Relaxed structures: Fm-3m Pb(111) on Fd-3m YPt2(111)

7 cells of Pb(111) on 3 of YPt2(111), with [2-31] along [1-21]; the film is strained by +0.7% and +0.7% in the plane and −0.7% along its normal. The learned potential PET-MAD placed the film on the substrate, for up to three pairs of terminations. DFT then relaxed up to 6 Å on each side of the interface, with the rest of the substrate held and the rest of the film rigid, and the same atoms of each slab alone.

The interface (Pb35Pt36Y18), relaxed in r2SCAN+rVV10:
89
Lattice="0 9.348 0 -8.0956 -4.674 0 0 0 38.4" pbc="T T F"
Y -5.391 0 6.626
Y -8.09 4.674 6.626
Y -2.692 4.674 6.626
Pt -5.405 3.107 6.977
Pt -0.008 3.107 6.977
Pt -2.706 7.782 6.977
Y -8.093 1.556 7.763
Y -2.696 1.556 7.763
Y -5.395 6.23 7.763
Pt -8.091 -3.11 9.263
Pt -6.755 -0.775 9.258
Pt -4.05 -0.786 9.257
Pt -1.358 -0.775 9.258
Pt -5.393 1.564 9.263
Pt -6.748 3.888 9.257
Pt -4.057 3.899 9.258
Pt -1.351 3.888 9.257
Pt -2.694 6.238 9.263
Y -5.396 -3.114 10.993
Y -8.094 1.56 10.993
Y -2.697 1.56 10.993
Pt -5.397 0 11.457
Pt 0 0 11.457
Pt -2.699 4.674 11.457
Y -2.699 -1.558 12.008
Y -5.397 3.116 12.008
Y 0 3.116 12.008
Pt -5.398 -1.566 13.593
Pt -4.014 0.746 13.585
Pt -6.707 0.786 13.636
Pt -1.321 5.429 13.644
Pt -1.32 0.791 13.697
Pt -2.693 3.11 13.654
Pt -6.715 5.424 13.679
Pt -4.017 5.455 13.671
Pt 0 7.778 13.674
Y -8.07 -1.498 15.309
Y -5.319 3.063 15.321
Y -2.743 7.759 15.328
Pt -5.355 -3.008 15.819
Pt -8.057 1.485 15.828
Pt -2.814 1.534 15.819
Y -8.065 4.653 16.45
Y -2.682 4.667 16.805
Y -5.393 -0.005 16.886
Pt -2.601 -0.045 17.946
Pt -1.304 2.301 17.852
Pt -5.399 4.649 17.857
Pt -1.315 7.019 17.933
Pt -6.787 -2.399 17.965
Pt -6.724 2.384 17.96
Pt -8.085 -0.027 18.093
Pt -4.023 2.316 18.126
Pt -4.028 7.004 18.091
Pb -0.147 -0.024 19.872
Pb -5.726 -2.037 20.484
Pb -3.596 0.649 20.473
Pb -6.989 1.2 20.484
Pb -1.181 3.338 20.456
Pb -4.683 3.925 20.458
Pb -2.399 6.617 20.488
Pb -1.805 -0.66 23.224
Pb -7.696 -2.699 23.287
Pb -6.569 3.395 23.262
Pb -3.096 2.638 23.403
Pb -0.697 5.373 23.406
Pb -5.373 0.026 23.455
Pb -4.233 6.078 23.483
Pb -3.818 -1.176 26.198
Pb -7.288 -0.509 26.198
Pb -1.505 1.495 26.198
Pb -4.974 2.162 26.198
Pb -2.662 4.833 26.198
Pb -6.131 5.501 26.198
Pb -0.348 7.504 26.198
Pb -8.058 -4.515 29.102
Pb -5.745 -1.845 29.102
Pb -3.432 0.826 29.102
Pb -6.902 1.494 29.102
Pb -1.119 3.497 29.102
Pb -4.589 4.165 29.102
Pb -2.276 6.836 29.102
Pb -7.663 -2.515 31.835
Pb -1.88 -0.511 31.835
Pb -5.35 0.156 31.835
Pb -3.037 2.827 31.835
Pb -6.506 3.495 31.835
Pb -0.724 5.498 31.835
Pb -4.193 6.166 31.835

The strained slab of Fm-3m Pb(111) alone (Pb35), relaxed in r2SCAN+rVV10:
35
Lattice="0 9.348 0 -8.0956 -4.674 0 0 0 25.6" pbc="T T F"
Pb -5.846 -2.029 7.324
Pb -0.061 -0.026 7.324
Pb -3.531 0.642 7.324
Pb -7.001 1.309 7.324
Pb -1.218 3.313 7.324
Pb -4.688 3.981 7.324
Pb -2.376 6.651 7.324
Pb -7.736 -2.688 9.971
Pb -1.953 -0.685 9.97
Pb -5.422 -0.017 9.97
Pb -3.11 2.654 9.971
Pb -6.58 3.322 9.971
Pb -0.796 5.325 9.97
Pb -4.266 5.992 9.971
Pb -3.842 -1.365 12.789
Pb -7.312 -0.698 12.789
Pb -1.53 1.306 12.789
Pb -4.999 1.973 12.789
Pb -2.686 4.644 12.789
Pb -6.156 5.312 12.789
Pb -0.373 7.315 12.789
Pb -5.77 -2.034 15.693
Pb -3.457 0.637 15.693
Pb -6.926 1.305 15.693
Pb -1.144 3.308 15.693
Pb -4.613 3.976 15.693
Pb -8.083 4.643 15.693
Pb -2.3 6.647 15.693
Pb -7.688 -2.704 18.426
Pb -1.905 -0.701 18.426
Pb -5.374 -0.033 18.426
Pb -3.061 2.638 18.426
Pb -6.531 3.306 18.426
Pb -0.748 5.309 18.426
Pb -4.218 5.977 18.426

The interface (Pb35Pt36Y18), relaxed in r2SCAN+rVV10:
89
Lattice="0 9.348 0 -8.0956 -4.674 0 0 0 38.4" pbc="T T F"
Pt -6.72 -2.345 6.67
Pt -4.07 -2.347 6.669
Pt -2.699 0.034 6.676
Pt -6.769 2.327 6.669
Pt -4.022 2.329 6.67
Pt -1.372 2.327 6.669
Pt -5.397 4.708 6.676
Pt 0 4.708 6.676
Pt -1.323 7.003 6.67
Y -8.094 -4.671 7.78
Y -5.395 0.002 7.78
Y -2.696 4.676 7.78
Pt -5.398 3.114 8.795
Pt -0.001 3.114 8.795
Pt -2.7 7.788 8.795
Y -8.094 1.558 9.249
Y -2.697 1.558 9.249
Y -5.396 6.232 9.249
Pt -6.746 -0.779 10.949
Pt -4.048 -0.779 10.949
Pt -1.349 -0.779 10.949
Pt -5.397 1.558 10.949
Pt 0 1.558 10.949
Pt -6.746 3.895 10.949
Pt -4.048 3.895 10.949
Pt -1.349 3.895 10.949
Pt -2.699 6.232 10.949
Y -5.397 -3.116 12.601
Y -2.699 1.558 12.601
Y 0 6.232 12.601
Pt -5.392 -0.01 13.137
Pt -2.688 4.674 13.137
Pt -0.002 9.34 13.135
Y -2.7 7.788 13.547
Y -5.395 3.115 13.556
Y 0.001 3.114 13.551
Pt -5.386 -1.594 15.331
Pt -6.75 0.777 15.339
Pt -4.017 0.768 15.326
Pt -8.089 3.095 15.34
Pt -2.672 3.097 15.34
Pt -6.723 5.427 15.332
Pt -4.045 5.425 15.348
Pt -1.332 0.775 15.357
Pt -1.336 5.443 15.353
Y -8.084 -1.593 16.713
Y -5.348 3.099 16.73
Y -2.658 7.762 16.693
Pt -5.396 6.201 17.649
Pt -8.069 1.542 17.669
Pt -2.714 1.553 17.657
Y -5.381 -0.035 17.808
Y -8.06 4.653 17.985
Y -2.671 4.67 18.025
Pb -0.711 2.584 19.838
Pb -1.89 7.474 19.807
Pb -5.527 4.013 19.886
Pb -5.188 -2.157 20.263
Pb -7.315 0.923 20.301
Pb -3.679 1.262 20.28
Pb -2.646 4.701 21.337
Pb -0.02 0.031 21.771
Pb -7.023 -1.237 23.317
Pb -2.152 2.206 23.287
Pb -5.151 5.397 23.263
Pb -3.476 -0.855 23.39
Pb -5.701 2.058 23.36
Pb -0.909 6.433 23.383
Pb -6.395 -3.271 26.149
Pb -5.238 0.068 26.149
Pb -1.769 0.735 26.149
Pb -7.551 2.738 26.149
Pb -4.082 3.406 26.149
Pb -0.612 4.074 26.149
Pb -2.925 6.745 26.149
Pb -4.853 -1.936 29.053
Pb -7.165 0.735 29.053
Pb -3.696 1.403 29.053
Pb -0.226 2.07 29.053
Pb -6.009 4.073 29.053
Pb -2.539 4.741 29.053
Pb -1.383 8.08 29.053
Pb -6.783 -1.278 31.786
Pb -3.313 -0.61 31.786
Pb -5.627 2.061 31.786
Pb -2.157 2.728 31.786
Pb -7.939 4.731 31.786
Pb -4.47 5.399 31.786
Pb -1 6.067 31.786

The interface (Pb35Pt36Y18), relaxed in r2SCAN+rVV10:
89
Lattice="0 9.348 0 -8.0956 -4.674 0 0 0 40.32" pbc="T T F"
Pt -8.085 -1.541 7.345
Pt -2.688 -1.541 7.345
Pt -5.387 3.133 7.345
Y -2.708 1.531 7.906
Y -5.407 6.205 7.906
Y -0.01 6.205 7.906
Pt -6.661 -0.969 9.596
Pt -3.939 -0.616 9.59
Pt -5.604 1.568 9.585
Pt -0.207 1.568 9.585
Pt -3.962 3.705 9.596
Pt -6.637 4.057 9.59
Pt -1.24 4.058 9.59
Pt -2.906 6.242 9.585
Pt -1.263 8.379 9.596
Y -8.094 1.555 11.234
Y -2.697 1.555 11.234
Y -5.395 6.229 11.234
Pt -5.4 -0.001 11.747
Pt -0.003 -0.001 11.747
Pt -2.701 4.673 11.747
Y -8.095 -1.561 12.292
Y -5.396 3.113 12.292
Y -2.697 7.787 12.292
Pt -6.746 -3.895 13.928
Pt -5.397 -1.558 13.928
Pt -6.746 0.779 13.928
Pt -4.048 0.779 13.928
Pt -1.349 0.779 13.928
Pt -2.699 3.116 13.928
Pt -4.048 5.453 13.928
Pt -1.349 5.453 13.928
Pt 0 7.79 13.928
Y -8.091 -1.563 15.629
Y -5.388 3.118 15.628
Y -2.694 7.782 15.634
Pt -2.712 1.57 16.122
Pt -5.386 6.235 16.12
Pt -0.003 6.223 16.121
Y -5.396 0.004 16.568
Y -2.694 4.667 16.596
Y 0 9.342 16.573
Pt -6.742 -2.345 18.284
Pt -2.693 -0.002 18.285
Pt -6.742 2.327 18.293
Pt -4.041 2.338 18.319
Pt -1.34 2.327 18.297
Pt -5.398 4.671 18.302
Pt -0.004 4.671 18.314
Pt -4.043 6.997 18.314
Pt -1.34 7.015 18.297
Y -5.386 -0.025 19.746
Y -8.066 4.662 19.771
Y -2.681 4.667 19.803
Pb -8.014 -1.607 20.873
Pb -2.689 -1.516 20.859
Pb -5.418 3.085 20.866
Pb -2.64 1.586 21.376
Pb -0.056 6.208 21.443
Pb -5.306 6.181 21.583
Pb -5.471 0.135 23.01
Pb -2.649 4.66 23.219
Pb -1.629 0.902 24.517
Pb -0.075 7.282 24.542
Pb -3.486 -1.875 24.562
Pb -7.95 -1.01 24.569
Pb -6.339 5.443 24.622
Pb -4.592 2.598 24.756
Pb -5.802 -1.757 27.455
Pb -0.019 0.247 27.455
Pb -3.489 0.914 27.455
Pb -6.958 1.582 27.455
Pb -1.176 3.585 27.455
Pb -4.645 4.253 27.455
Pb -2.332 6.924 27.455
Pb -7.729 -2.425 30.359
Pb -1.947 -0.422 30.359
Pb -5.416 0.246 30.359
Pb -3.103 2.917 30.359
Pb -6.573 3.585 30.359
Pb -0.79 5.588 30.359
Pb -4.26 6.255 30.359
Pb -3.864 -1.092 33.092
Pb -7.334 -0.424 33.092
Pb -1.551 1.579 33.092
Pb -5.021 2.247 33.092
Pb -2.708 4.918 33.092
Pb -6.177 5.585 33.092
Pb -0.395 7.589 33.092
